Ir4Tl4AlB (C2/m)

This crystal was derived from Ir2In2B (Immm; itself a constructed crystal) by replacing 50% of the B by Al in an ordered pattern, then replacing In by Tl.

Structure relaxed by r2SCAN in our DFT code. Relaxed separately: the hybrid HSE06 (our DFT code), PBEsol (our DFT code) and the machine-learned potential PET-OMAD-S.

Computing times, on virtual CPUs of a shared AMD EPYC server
Method | k-points | One run
r2SCAN (our DFT code) | 6×6×5 | 1.8 min on 1 CPU
r2SCAN (VASP) | 6×6×5 | not given
PBEsol (our DFT code) | 6×6×5 | 68 s on 1 CPU
r2SCAN+D3(BJ) (our DFT code) | 6×6×5 | 77 s on 1 CPU
HSE06 (our DFT code) | 6×6×5 | 85 s on 6 CPUs
PET-OMAD-S | n/a | under 1 s on 1 CPU
One run is the wall time to compute the 10-atom cell from scratch, at fixed geometry with those k-points, plus any analysis of its bands, orbitals and charges, which differs between methods.

HSE06 tends to make a metal's bands too wide and its moments too large, so a GGA is often nearer to measurement. The density of states is a broadened average over interpolated bands, and can be 20% or more from the value at the Fermi level itself.

The crystal is monoclinic (C2/m). Its primitive cell in POSCAR format:
Ir4Tl4AlB
1.0
-1.8015 2.8181 4.3375
1.8015 -2.8181 4.3375
3.6628 5.6753 0
Al B Tl Ir
1 1 4 4
Direct
0.75 0.25 0.25
0.25 0.75 0.75
0.3171 0.2781 0.0025
0.7781 0.8171 0.4975
0.7219 0.6829 0.0025
0.1829 0.2219 0.4975
0.1581 0.8419 0.0862
0.5907 0.4093 0.6534
0.3419 0.6581 0.4138
0.9093 0.0907 0.8466

At 0 K, r2SCAN finds no imaginary vibration at the zone centre.

Property | r2SCAN | HSE06 | PBEsol | PET-OMAD-S
Formation energy (eV/atom) | 0.012 | −0.056 | 0.045 | 0.035
Volume per atom (Å³) | 17.82 | 17.55 | 17.45 | 17.34
Bulk modulus (GPa) | n/a | n/a | 140 | 137
Density of states at E_F (states/eV per atom) | 0.35 | 0.30 | 0.37 | n/a
Highest phonon at Γ (cm⁻¹) | 649 | n/a | 661 | 665

It has no band gap in r2SCAN. It has none in HSE06 either.